Relaxed structures from a DFT study of NH3 on S's site in free-standing monolayer 2H-MoS2

They can include metastable forms and reference structures, such as a clean host or a free molecule. Learned potentials proposed many of the starting structures, and made any amorphous part.

A slab (H3Mo36NS71), relaxed in HSE06:
111
Lattice="18.902 0 0 -9.451 16.3696 0 0 0 19" pbc="T T F"
S 12.586 1.819 7.247
S 15.721 1.82 7.193
S -1.562 4.572 7.242
S 6.293 12.719 7.247
S 7.861 15.433 7.194
S -7.848 15.459 7.242
S 4.709 15.451 7.238
S 0.04 1.842 7.337
S 6.28 1.824 7.298
S 9.438 1.819 7.268
S 4.715 4.541 7.311
S 7.866 4.546 7.281
S 11.018 4.547 7.261
S 14.172 4.55 7.254
S -3.151 7.28 7.261
S 0.006 7.255 7.292
S 3.144 7.255 7.298
S 6.295 7.268 7.281
S 9.446 7.273 7.266
S 12.599 7.276 7.26
S -4.728 10.003 7.263
S -1.578 9.997 7.268
S 1.569 9.99 7.274
S 4.719 9.993 7.268
S 7.871 9.997 7.261
S 11.025 10.002 7.26
S -6.298 12.73 7.261
S -3.158 12.733 7.268
S -0.011 12.726 7.264
S 3.138 12.721 7.255
S 9.451 12.727 7.254
S -4.74 15.476 7.291
S -1.59 15.462 7.273
S 1.559 15.456 7.255
S 3.091 1.859 7.38
S 1.579 4.476 7.381
Mo 17.272 2.711 8.72
Mo 9.409 16.331 8.719
Mo 15.754 0.002 8.765
Mo 7.877 2.728 8.828
Mo 11.024 2.726 8.806
Mo 14.173 2.719 8.789
Mo 6.303 5.458 8.841
Mo 9.451 5.456 8.817
Mo 12.598 5.454 8.804
Mo 15.746 5.457 8.799
Mo -1.581 8.181 8.82
Mo 1.571 8.183 8.835
Mo 4.725 8.186 8.828
Mo 7.875 8.185 8.817
Mo 11.024 8.184 8.81
Mo 14.174 8.183 8.81
Mo -3.155 10.911 8.813
Mo -0.005 10.91 8.816
Mo 3.145 10.911 8.813
Mo 6.297 10.913 8.807
Mo 9.447 10.912 8.804
Mo 12.598 10.912 8.81
Mo -4.732 13.639 8.82
Mo -1.581 13.639 8.816
Mo 1.569 13.638 8.805
Mo 4.719 13.636 8.792
Mo 7.865 13.643 8.789
Mo 11.024 13.636 8.799
Mo -3.154 16.367 8.835
Mo -0.005 16.367 8.813
Mo 3.142 16.368 8.792
Mo 3.144 0.004 8.854
Mo 4.735 2.737 8.874
Mo 0 5.449 8.855
Mo 3.162 5.46 8.874
Mo 1.545 2.711 9.018
S 12.607 1.812 10.344
S 15.781 1.794 10.327
S -1.596 4.497 10.338
S 14.174 4.536 10.342
S 6.297 12.741 10.344
S 9.44 12.736 10.342
S -7.931 15.468 10.338
S 4.731 15.464 10.324
S 7.868 15.498 10.327
S 3.223 1.79 10.436
S 6.327 1.811 10.391
S 9.461 1.814 10.363
S 7.889 4.548 10.376
S 11.031 4.543 10.357
S 1.586 4.624 10.437
S 4.749 4.561 10.415
S -3.159 7.267 10.359
S -0.015 7.285 10.383
S 3.156 7.303 10.392
S 6.308 7.287 10.376
S 9.454 7.278 10.362
S 12.599 7.271 10.355
S -4.731 10.001 10.359
S -1.582 10.003 10.363
S 1.571 10.012 10.369
S 4.726 10.015 10.363
S 7.874 10.01 10.357
S 11.021 10.005 10.355
S -6.313 12.729 10.359
S -3.155 12.726 10.363
S -0.001 12.731 10.359
S 3.15 12.737 10.351
S -4.724 15.443 10.383
S -1.57 15.452 10.369
S 1.579 15.458 10.35
N 0.503 2.111 11.056
H 0.377 1.11 11.177
H -0.411 2.536 11.187
H 1.106 2.438 11.807

A slab (H3Mo36NS71, charge -1, net moment 1 μB), relaxed in r2SCAN+rVV10:
111
Lattice="19.0338 0 0 -9.5169 16.4837 0 0 0 19" pbc="T T F"
S 15.839 1.829 7.148
S 7.918 15.548 7.147
S 9.507 1.832 7.236
S 12.68 1.832 7.21
S 0.034 1.851 7.225
S -1.575 4.62 7.179
S 11.096 4.578 7.229
S 14.273 4.583 7.209
S -3.17 7.337 7.217
S 0.013 7.315 7.242
S 9.512 7.323 7.237
S 12.689 7.327 7.224
S -4.756 10.074 7.224
S -1.582 10.073 7.227
S 1.587 10.064 7.237
S 4.755 10.063 7.237
S 7.927 10.067 7.229
S 11.105 10.071 7.224
S -6.334 12.816 7.217
S -3.17 12.823 7.226
S -0.002 12.818 7.227
S 3.166 12.812 7.221
S 6.341 12.811 7.21
S 9.52 12.815 7.209
S -7.889 15.556 7.179
S -4.76 15.583 7.241
S -1.593 15.572 7.237
S 1.576 15.565 7.221
S 4.746 15.56 7.195
S 6.321 1.838 7.262
S 3.09 1.881 7.349
S 1.589 4.481 7.35
S 4.749 4.573 7.279
S 7.921 4.576 7.253
S 3.167 7.301 7.263
S 6.338 7.317 7.253
Mo 15.869 0.003 8.723
Mo 14.284 2.741 8.749
Mo 17.432 2.758 8.652
Mo 7.93 13.746 8.749
Mo 9.519 16.464 8.652
Mo 7.931 2.743 8.805
Mo 11.107 2.743 8.781
Mo 4.767 2.76 8.845
Mo -3.172 5.498 8.758
Mo -0.011 5.493 8.803
Mo 3.189 5.494 8.845
Mo 6.345 5.494 8.82
Mo 9.519 5.493 8.795
Mo 12.692 5.492 8.775
Mo -4.755 8.243 8.778
Mo -1.585 8.243 8.782
Mo 1.583 8.242 8.804
Mo 4.755 8.243 8.806
Mo 7.931 8.243 8.795
Mo 11.105 8.242 8.784
Mo -6.342 10.99 8.778
Mo -3.17 10.989 8.78
Mo 0 10.989 8.786
Mo 3.171 10.99 8.787
Mo 6.344 10.993 8.781
Mo 9.517 10.991 8.775
Mo -7.927 13.734 8.758
Mo -4.756 13.735 8.782
Mo -1.585 13.735 8.785
Mo 1.586 13.735 8.778
Mo 4.758 13.737 8.763
Mo -6.351 16.474 8.802
Mo -3.173 16.48 8.803
Mo 0.001 16.481 8.787
Mo 3.173 16.482 8.763
Mo 1.464 2.676 8.99
S 9.531 1.826 10.346
S 12.714 1.826 10.321
S 15.935 1.823 10.278
S -1.592 4.527 10.304
S 11.116 4.574 10.338
S 14.287 4.565 10.313
S -3.172 7.316 10.33
S 9.524 7.329 10.346
S 12.695 7.322 10.334
S -4.757 10.073 10.334
S -1.588 10.073 10.338
S 1.584 10.082 10.348
S 4.761 10.087 10.346
S 7.934 10.086 10.338
S 11.103 10.079 10.334
S -6.352 12.825 10.33
S -3.173 12.817 10.338
S 0.003 12.822 10.339
S 3.179 12.83 10.332
S 6.353 12.843 10.321
S 9.512 12.836 10.313
S -7.978 15.588 10.304
S -1.579 15.56 10.347
S 1.598 15.568 10.332
S 4.779 15.579 10.3
S 7.961 15.635 10.278
S 3.212 1.795 10.404
S 6.363 1.819 10.374
S 1.575 4.63 10.404
S 4.772 4.586 10.397
S 7.944 4.577 10.361
S -0.013 7.33 10.351
S 3.171 7.347 10.374
S 6.35 7.338 10.361
S -4.761 15.553 10.351
N 0.485 2.114 11.108
H 0.357 1.109 11.21
H -0.429 2.543 11.225
H 1.098 2.443 11.853

A slab (H3Mo36NS71, charge -1, net moment 1 μB), relaxed in HSE06:
111
Lattice="18.902 0 0 -9.451 16.3696 0 0 0 19" pbc="T T F"
S 9.44 1.819 7.243
S 12.59 1.818 7.218
S 15.725 1.814 7.159
S 11.019 4.546 7.236
S -1.561 4.588 7.195
S 14.174 4.55 7.219
S -3.148 7.285 7.226
S 9.447 7.272 7.243
S 12.601 7.277 7.231
S -4.723 10.004 7.231
S -1.572 10.002 7.235
S 1.574 9.993 7.246
S 4.721 9.993 7.244
S 7.872 9.997 7.236
S 11.027 10.002 7.231
S -6.291 12.728 7.225
S -3.149 12.734 7.235
S -0.005 12.728 7.235
S 3.141 12.722 7.228
S 6.295 12.721 7.218
S 9.453 12.727 7.219
S 4.708 15.45 7.203
S 7.858 15.439 7.159
S -7.833 15.451 7.194
S -1.584 15.464 7.245
S 1.562 15.456 7.228
S 0.04 1.842 7.252
S 6.277 1.826 7.272
S 4.717 4.542 7.288
S 7.866 4.545 7.26
S 0.012 7.264 7.253
S 3.146 7.25 7.273
S 6.294 7.267 7.26
S -4.729 15.476 7.253
S 3.07 1.868 7.362
S 1.578 4.452 7.362
Mo 15.75 -0.001 8.727
Mo 17.303 2.733 8.66
Mo 9.444 16.346 8.659
Mo 4.736 2.743 8.848
Mo 7.877 2.725 8.805
Mo 11.028 2.724 8.78
Mo 14.181 2.721 8.751
Mo -3.152 5.461 8.759
Mo -0.007 5.458 8.81
Mo 3.168 5.457 8.849
Mo 6.303 5.457 8.819
Mo 9.453 5.456 8.793
Mo 12.603 5.454 8.774
Mo -4.724 8.186 8.778
Mo -1.576 8.186 8.784
Mo 1.572 8.185 8.806
Mo 4.724 8.187 8.805
Mo 7.877 8.186 8.793
Mo 11.028 8.185 8.782
Mo -6.299 10.914 8.778
Mo -3.15 10.913 8.781
Mo -0.002 10.913 8.786
Mo 3.148 10.913 8.787
Mo 6.299 10.916 8.78
Mo 9.45 10.914 8.774
Mo -7.872 13.638 8.759
Mo -4.724 13.639 8.784
Mo -1.576 13.639 8.786
Mo 1.572 13.639 8.778
Mo 4.722 13.639 8.763
Mo 7.872 13.648 8.751
Mo -6.303 16.361 8.809
Mo -3.151 16.366 8.805
Mo -0.001 16.367 8.786
Mo 3.147 16.366 8.763
Mo 1.478 2.671 8.998
S 9.465 1.813 10.337
S 12.621 1.813 10.313
S 15.813 1.806 10.276
S -1.588 4.497 10.3
S 11.038 4.542 10.329
S 14.185 4.534 10.305
S -3.152 7.267 10.323
S -0.014 7.283 10.347
S 9.458 7.279 10.336
S 12.606 7.272 10.324
S -4.726 10.003 10.326
S -1.579 10.004 10.331
S 1.572 10.013 10.34
S 4.728 10.017 10.338
S 7.878 10.015 10.329
S 11.026 10.009 10.324
S -6.309 12.735 10.323
S -3.151 12.728 10.33
S 0.002 12.732 10.331
S 3.154 12.739 10.323
S 9.444 12.745 10.305
S 6.306 12.751 10.313
S -4.725 15.443 10.346
S -7.925 15.475 10.299
S -1.568 15.452 10.34
S 1.584 15.459 10.323
S 4.739 15.467 10.294
S 7.895 15.519 10.276
S 3.202 1.78 10.401
S 6.322 1.807 10.366
S 7.891 4.546 10.352
S 1.568 4.609 10.403
S 4.745 4.557 10.391
S 3.152 7.298 10.366
S 6.308 7.288 10.352
N 0.501 2.114 11.092
H 0.332 1.116 11.173
H -0.396 2.574 11.215
H 1.125 2.405 11.841

A slab (H3Mo36NS71, charge -2), relaxed in r2SCAN+rVV10:
111
Lattice="19.0338 0 0 -9.5169 16.4837 0 0 0 19" pbc="T T F"
S 0 1.813 7.199
S 3.238 1.802 7.167
S 6.365 1.824 7.234
S 9.517 1.827 7.245
S 12.669 1.823 7.234
S 15.796 1.802 7.17
S -1.599 4.585 7.168
S 1.599 4.588 7.167
S 4.772 4.582 7.225
S 7.936 4.582 7.248
S 11.097 4.582 7.247
S 14.262 4.583 7.225
S -3.178 7.331 7.229
S 0 7.324 7.218
S 3.179 7.332 7.23
S -1.587 10.074 7.244
S 1.589 10.074 7.245
S 0.002 12.814 7.248
S -4.761 15.556 7.247
S -1.582 15.557 7.243
S 1.585 15.557 7.244
S 6.35 7.338 7.256
S 9.517 7.34 7.265
S 12.684 7.338 7.255
S -4.763 10.082 7.26
S 4.765 10.083 7.262
S 7.935 10.094 7.282
S 11.099 10.094 7.281
S -6.359 12.843 7.278
S -3.173 12.816 7.256
S 3.176 12.817 7.259
S 6.361 12.845 7.282
S 9.516 12.848 7.304
S 4.765 15.556 7.251
S -8.027 15.631 7.374
S 8.028 15.633 7.376
Mo 1.647 2.698 8.642
Mo 17.388 2.698 8.645
Mo -0.001 5.467 8.741
Mo 3.2 0.03 8.798
Mo 15.837 0.032 8.802
Mo 4.77 2.741 8.771
Mo 7.934 2.744 8.799
Mo 11.099 2.744 8.799
Mo 14.262 2.744 8.771
Mo -3.167 5.485 8.761
Mo 3.168 5.486 8.761
Mo 6.345 5.495 8.796
Mo 9.517 5.497 8.808
Mo 12.689 5.496 8.796
Mo -4.751 8.24 8.804
Mo -1.583 8.232 8.785
Mo 1.583 8.232 8.785
Mo 4.752 8.24 8.805
Mo 7.929 8.249 8.822
Mo 11.105 8.249 8.821
Mo -6.336 10.999 8.829
Mo -3.166 10.985 8.809
Mo 0.001 10.982 8.801
Mo 3.167 10.985 8.811
Mo 6.338 11 8.832
Mo 9.517 11.004 8.846
Mo -4.749 13.737 8.819
Mo -1.581 13.73 8.805
Mo 1.583 13.731 8.806
Mo 4.751 13.738 8.822
Mo -3.164 16.477 8.796
Mo 0.001 16.477 8.799
Mo 3.166 16.478 8.797
Mo -7.928 13.731 8.859
Mo 7.93 13.734 8.863
Mo 0.003 0.258 9.02
S 3.136 1.849 10.33
S 6.339 1.829 10.347
S 12.694 1.831 10.347
S 15.889 1.854 10.33
S -1.555 4.475 10.271
S 1.556 4.48 10.271
S 4.742 4.572 10.327
S 14.291 4.575 10.327
S -3.153 7.298 10.342
S 0 7.281 10.319
S 3.154 7.298 10.342
S 9.517 1.827 10.354
S 7.926 4.576 10.356
S 11.108 4.576 10.355
S 6.334 7.32 10.362
S 9.517 7.325 10.371
S 12.7 7.32 10.361
S -4.744 10.065 10.369
S -1.579 10.053 10.355
S 1.58 10.053 10.355
S 4.746 10.065 10.371
S 7.923 10.076 10.386
S 11.113 10.076 10.385
S -6.321 12.824 10.395
S -3.159 12.816 10.367
S 0 12.811 10.36
S 3.16 12.816 10.369
S 6.323 12.825 10.398
S 9.519 12.834 10.414
S -7.884 15.589 10.409
S -4.748 15.582 10.358
S -1.583 15.565 10.355
S 1.585 15.566 10.356
S 4.75 15.583 10.362
S 7.893 15.59 10.417
H 0.435 2.272 11.141
N -0.029 1.368 11.165
H 18.051 1.513 11.484
H 0.454 0.771 11.833

A slab (H3Mo36NS71, charge -2), relaxed in r2SCAN+rVV10:
111
Lattice="19.0338 0 0 -9.5169 16.4837 0 0 0 19" pbc="T T F"
S 0 1.811 7.197
S 3.237 1.801 7.167
S 6.365 1.822 7.231
S 9.517 1.826 7.242
S 12.669 1.822 7.231
S 15.796 1.8 7.164
S -1.599 4.587 7.164
S 1.599 4.584 7.165
S 4.771 4.581 7.222
S 7.936 4.581 7.245
S 11.098 4.581 7.245
S 14.262 4.581 7.222
S -3.18 7.332 7.227
S 0 7.323 7.215
S 3.177 7.33 7.227
S -1.589 10.073 7.242
S 1.587 10.073 7.242
S -0.002 12.813 7.246
S -4.764 15.555 7.248
S -1.585 15.556 7.241
S 1.582 15.556 7.24
S 4.761 15.554 7.245
S 6.35 7.337 7.252
S 9.517 7.339 7.263
S 12.683 7.337 7.253
S -4.765 10.082 7.26
S 4.763 10.081 7.258
S 7.934 10.093 7.279
S 11.099 10.093 7.28
S -6.361 12.843 7.28
S -3.176 12.816 7.256
S 3.173 12.815 7.254
S 6.358 12.842 7.276
S 9.517 12.847 7.302
S -8.028 15.632 7.374
S 8.028 15.631 7.372
Mo 1.645 2.696 8.642
Mo 17.388 2.699 8.638
Mo 0 5.466 8.738
Mo 3.197 0.03 8.799
Mo 15.833 0.029 8.796
Mo 4.771 2.742 8.768
Mo 7.934 2.743 8.796
Mo 11.1 2.743 8.797
Mo 14.264 2.74 8.768
Mo -3.168 5.485 8.758
Mo 3.166 5.484 8.758
Mo 6.345 5.495 8.793
Mo 9.517 5.496 8.806
Mo 12.689 5.494 8.794
Mo -4.752 8.239 8.803
Mo -1.584 8.231 8.783
Mo 1.582 8.231 8.783
Mo 4.75 8.238 8.802
Mo 7.928 8.248 8.819
Mo 11.104 8.248 8.82
Mo -6.338 10.999 8.829
Mo -3.167 10.984 8.809
Mo -0.001 10.981 8.799
Mo 3.166 10.984 8.807
Mo 6.335 10.998 8.827
Mo 9.516 11.003 8.844
Mo -4.751 13.736 8.82
Mo -1.583 13.729 8.803
Mo 1.581 13.729 8.802
Mo 4.749 13.736 8.816
Mo -3.166 16.477 8.794
Mo -0.001 16.476 8.797
Mo 3.164 16.476 8.793
Mo -7.93 13.733 8.861
Mo 7.928 13.73 8.857
Mo -0.001 0.257 9.018
S 6.34 1.83 10.344
S 12.695 1.829 10.344
S 15.898 1.849 10.326
S 3.145 1.852 10.327
S -1.556 4.479 10.268
S 1.554 4.473 10.268
S 4.742 4.573 10.325
S 14.292 4.571 10.325
S -3.154 7.297 10.34
S 0 7.28 10.317
S 3.153 7.296 10.34
S 9.517 1.826 10.352
S 7.925 4.575 10.353
S 11.108 4.574 10.353
S 6.333 7.319 10.358
S 9.516 7.324 10.368
S 12.7 7.318 10.359
S -4.746 10.064 10.368
S -1.58 10.052 10.353
S 1.579 10.052 10.352
S 4.744 10.063 10.367
S 7.921 10.075 10.383
S 11.111 10.074 10.384
S -6.323 12.824 10.396
S -3.16 12.815 10.367
S 0 12.81 10.357
S 3.159 12.815 10.365
S 6.32 12.823 10.393
S 9.515 12.833 10.412
S -7.892 15.589 10.414
S -4.75 15.582 10.359
S -1.585 15.565 10.354
S 1.583 15.564 10.353
S 4.748 15.581 10.356
S 7.884 15.588 10.406
H -0.451 2.259 11.145
N 0.03 1.363 11.163
H 0.984 1.525 11.472
H -0.436 0.756 11.836

A slab (H3Mo36NS71, charge -2, net moment 2 μB), relaxed in r2SCAN+rVV10:
111
Lattice="19.0338 0 0 -9.5169 16.4837 0 0 0 19" pbc="T T F"
S -1.599 4.63 7.147
S 1.597 4.624 7.147
S 0 1.834 7.195
S 3.192 1.797 7.2
S 6.347 1.822 7.241
S 12.689 1.822 7.243
S 15.845 1.798 7.203
S 4.76 4.577 7.225
S 7.93 4.573 7.247
S 11.102 4.572 7.248
S 14.273 4.576 7.228
S -3.179 7.346 7.223
S 3.176 7.343 7.222
S 6.344 7.329 7.247
S 12.689 7.328 7.249
S -0.001 7.365 7.2
S -1.591 10.097 7.238
S 1.587 10.097 7.236
S 9.517 1.827 7.251
S 9.516 7.325 7.257
S -4.762 10.085 7.255
S 4.759 10.083 7.253
S 7.928 10.074 7.27
S 11.107 10.073 7.27
S -6.355 12.829 7.272
S -3.184 12.833 7.263
S -0.002 12.834 7.25
S 3.179 12.832 7.261
S 6.351 12.828 7.269
S 9.517 12.808 7.289
S -4.792 15.565 7.27
S -1.594 15.569 7.254
S 1.59 15.569 7.254
S 4.786 15.566 7.269
S -8.054 15.607 7.396
S 8.041 15.601 7.389
Mo -1.579 2.798 8.654
Mo 1.584 2.789 8.653
Mo -0.001 5.512 8.723
Mo 3.154 0.007 8.829
Mo 6.336 0 8.809
Mo 9.515 0 8.807
Mo 12.694 0 8.809
Mo 15.875 0 8.83
Mo 4.752 2.746 8.775
Mo 7.927 2.74 8.803
Mo 11.107 2.74 8.804
Mo 14.285 2.745 8.778
Mo -3.161 5.504 8.761
Mo 3.159 5.501 8.759
Mo 6.337 5.491 8.793
Mo 9.516 5.489 8.805
Mo 12.696 5.49 8.794
Mo -4.75 8.244 8.798
Mo 4.748 8.241 8.796
Mo 7.925 8.234 8.812
Mo 11.107 8.234 8.813
Mo -1.585 8.254 8.776
Mo 1.583 8.255 8.775
Mo -6.334 10.992 8.824
Mo -3.171 10.995 8.808
Mo -0.001 10.999 8.798
Mo 3.168 10.994 8.806
Mo 6.332 10.992 8.821
Mo 9.518 10.971 8.832
Mo -4.766 13.738 8.829
Mo -1.587 13.741 8.811
Mo 1.584 13.74 8.81
Mo 4.762 13.737 8.826
Mo 7.932 13.671 8.857
Mo 11.099 13.674 8.859
Mo -0.019 0.238 8.999
S 3.105 1.873 10.312
S 15.938 1.872 10.311
S -1.535 4.546 10.289
S 1.533 4.537 10.287
S 4.731 4.578 10.327
S 14.302 4.577 10.329
S -3.152 7.316 10.336
S 0 7.316 10.31
S 3.15 7.314 10.334
S 1.579 10.069 10.349
S 6.324 1.837 10.353
S 9.516 1.831 10.36
S 12.711 1.837 10.354
S 7.92 4.574 10.354
S 11.111 4.574 10.354
S 6.329 7.316 10.354
S 9.515 7.316 10.363
S 12.703 7.316 10.355
S -4.745 10.064 10.366
S -1.581 10.069 10.35
S 4.743 10.063 10.363
S 7.919 10.055 10.375
S 11.114 10.054 10.377
S -6.325 12.804 10.404
S -3.167 12.822 10.37
S -0.001 12.822 10.362
S 3.164 12.82 10.368
S 6.32 12.801 10.401
S 9.515 12.78 10.41
S -7.929 15.542 10.413
S 7.909 15.528 10.415
S -4.768 15.58 10.375
S -1.591 15.573 10.364
S 1.587 15.572 10.364
S 4.761 15.578 10.375
N 0.005 1.326 11.147
H -0.649 2.102 11.206
H 0.931 1.696 11.347
H -0.235 0.633 11.853

A slab (H3Mo36NS71), relaxed in r2SCAN+rVV10:
111
Lattice="19.0338 0 0 -9.5169 16.4837 0 0 0 19" pbc="T T F"
S 0.012 1.836 6.55
S 3.195 1.839 6.667
S 6.359 1.84 6.713
S 9.529 1.839 6.724
S 12.7 1.84 6.713
S 15.864 1.839 6.667
S -1.581 4.591 6.667
S 1.606 4.591 6.667
S 4.776 4.587 6.708
S 7.945 4.585 6.726
S 11.114 4.585 6.726
S 14.282 4.587 6.708
S -3.164 7.331 6.713
S 0.012 7.341 6.697
S 3.188 7.331 6.713
S 6.359 7.332 6.726
S 9.529 7.331 6.731
S 12.699 7.332 6.726
S -4.748 10.077 6.724
S -1.576 10.08 6.718
S 1.6 10.08 6.718
S 4.773 10.077 6.724
S 7.944 10.076 6.726
S 11.115 10.076 6.726
S -6.334 12.823 6.713
S -3.159 12.823 6.718
S 0.012 12.826 6.72
S 3.184 12.823 6.718
S 6.359 12.822 6.713
S 9.529 12.82 6.708
S -7.916 15.563 6.667
S -4.737 15.568 6.697
S -1.572 15.574 6.718
S 1.596 15.573 6.718
S 4.762 15.568 6.697
S 7.94 15.563 6.667
Mo 3.175 0.01 8.229
Mo 15.883 0.01 8.229
Mo 0.012 0.056 8.176
Mo -1.53 2.727 8.176
Mo 1.554 2.727 8.176
Mo 0.012 5.489 8.229
Mo 6.351 0.007 8.266
Mo 9.529 0.006 8.276
Mo 12.707 0.007 8.265
Mo 4.754 2.751 8.255
Mo 7.938 2.752 8.278
Mo 11.12 2.752 8.278
Mo 14.304 2.751 8.254
Mo -3.151 5.486 8.254
Mo 3.175 5.485 8.254
Mo 6.353 5.497 8.278
Mo 9.529 5.499 8.285
Mo 12.706 5.497 8.278
Mo -4.744 8.243 8.278
Mo -1.573 8.241 8.265
Mo 1.597 8.241 8.265
Mo 4.768 8.243 8.278
Mo 7.942 8.247 8.285
Mo 11.116 8.247 8.285
Mo -6.334 10.998 8.278
Mo -3.161 10.994 8.276
Mo 0.012 10.992 8.274
Mo 3.186 10.994 8.276
Mo 6.359 10.998 8.278
Mo 9.529 10.999 8.277
Mo -4.751 13.746 8.266
Mo -1.575 13.742 8.274
Mo 1.6 13.742 8.274
Mo 4.775 13.745 8.265
Mo -7.926 13.756 8.254
Mo 7.951 13.756 8.254
N 0.012 1.836 9.265
S 3.117 1.838 9.779
S 6.335 1.837 9.822
S 9.529 1.836 9.833
S 12.724 1.837 9.822
S 15.941 1.838 9.778
S -1.542 4.524 9.778
S 1.566 4.524 9.778
S 4.752 4.573 9.819
S 7.937 4.581 9.837
S 11.121 4.581 9.837
S 14.306 4.573 9.819
S -3.149 7.311 9.821
S 0.012 7.305 9.808
S 3.174 7.311 9.821
S 6.351 7.327 9.837
S 9.529 7.331 9.841
S 12.707 7.327 9.837
S -4.746 10.079 9.833
S -1.573 10.07 9.827
S 1.598 10.07 9.827
S 4.77 10.079 9.833
S 7.943 10.085 9.837
S 11.115 10.085 9.837
S -6.344 12.845 9.822
S -3.166 12.83 9.827
S 0.012 12.826 9.83
S 3.191 12.83 9.827
S 6.368 12.845 9.821
S 9.529 12.847 9.819
S -7.954 15.63 9.779
S -4.769 15.586 9.809
S -1.581 15.576 9.827
S 1.606 15.576 9.827
S 4.793 15.586 9.808
S 7.978 15.63 9.778
H 0.012 1.836 10.281
H 0.342 1.727 12.45
H -0.394 1.837 12.435

A slab (H3Mo36NS71), relaxed in HSE06:
111
Lattice="18.902 0 0 -9.451 16.3696 0 0 0 19" pbc="T T F"
S 0.001 1.819 6.485
S 3.16 1.822 6.594
S 6.303 1.822 6.635
S 9.452 1.822 6.645
S 12.602 1.822 6.636
S 15.745 1.822 6.594
S 4.731 4.55 6.63
S 7.879 4.549 6.647
S 11.026 4.549 6.647
S 14.173 4.55 6.631
S -1.581 4.553 6.594
S 1.583 4.553 6.594
S -3.152 7.275 6.636
S 0.001 7.285 6.621
S 3.155 7.275 6.635
S 6.304 7.276 6.647
S 12.601 7.276 6.647
S -4.727 10.002 6.645
S -1.576 10.005 6.64
S 1.578 10.005 6.639
S 4.729 10.002 6.645
S 7.878 10.002 6.647
S 11.027 10.002 6.647
S -6.302 12.729 6.635
S -3.148 12.73 6.639
S 0.001 12.732 6.641
S 3.151 12.73 6.639
S 6.304 12.729 6.635
S 9.452 12.727 6.63
S -7.873 15.451 6.594
S -4.716 15.456 6.62
S -1.572 15.461 6.639
S 1.574 15.461 6.64
S 4.719 15.456 6.621
S 7.875 15.452 6.594
S 9.452 7.275 6.652
Mo 3.143 0.005 8.146
Mo 15.761 0.005 8.147
Mo 0.001 0.05 8.099
Mo -1.53 2.703 8.099
Mo 1.533 2.703 8.099
Mo 0.001 5.447 8.147
Mo 6.297 0.002 8.179
Mo 9.452 0.001 8.189
Mo 12.608 0.002 8.18
Mo 4.711 2.728 8.17
Mo 7.873 2.728 8.191
Mo 11.032 2.728 8.191
Mo 14.193 2.728 8.17
Mo -3.141 5.443 8.17
Mo 3.143 5.443 8.169
Mo 6.298 5.454 8.191
Mo 9.452 5.456 8.198
Mo 12.606 5.454 8.191
Mo -4.722 8.181 8.191
Mo -1.573 8.179 8.18
Mo 1.575 8.179 8.18
Mo 4.725 8.181 8.191
Mo 7.876 8.185 8.197
Mo 11.028 8.185 8.198
Mo -6.302 10.917 8.191
Mo -3.15 10.913 8.189
Mo 0.001 10.912 8.188
Mo 3.152 10.913 8.189
Mo 6.304 10.917 8.191
Mo 9.452 10.917 8.191
Mo -4.728 13.645 8.18
Mo -1.575 13.642 8.188
Mo 1.578 13.642 8.188
Mo 4.731 13.645 8.18
Mo -7.882 13.655 8.169
Mo 7.885 13.655 8.169
N 0.001 1.819 9.184
S 3.09 1.82 9.688
S 6.281 1.819 9.727
S 9.452 1.819 9.738
S 12.623 1.819 9.728
S 15.815 1.82 9.689
S -1.544 4.493 9.689
S 1.547 4.493 9.688
S 4.71 4.538 9.725
S 7.871 4.544 9.741
S 11.033 4.544 9.742
S 14.195 4.537 9.726
S -3.139 7.257 9.728
S 0.001 7.252 9.716
S 3.142 7.257 9.727
S 6.297 7.272 9.741
S 9.452 7.275 9.746
S 12.608 7.272 9.742
S -4.724 10.004 9.738
S -1.573 9.997 9.733
S 1.576 9.996 9.733
S 4.726 10.004 9.738
S 7.877 10.01 9.741
S 11.027 10.01 9.741
S -6.31 12.75 9.727
S -3.155 12.736 9.733
S 0.001 12.732 9.735
S 3.157 12.736 9.733
S 6.313 12.75 9.727
S 9.452 12.751 9.725
S -7.907 15.513 9.688
S -4.744 15.472 9.716
S -1.581 15.463 9.733
S 1.583 15.463 9.733
S 4.747 15.472 9.716
S 7.91 15.513 9.688
H 0 1.818 10.197
H 0.296 1.639 12.515
H -0.419 1.852 12.495
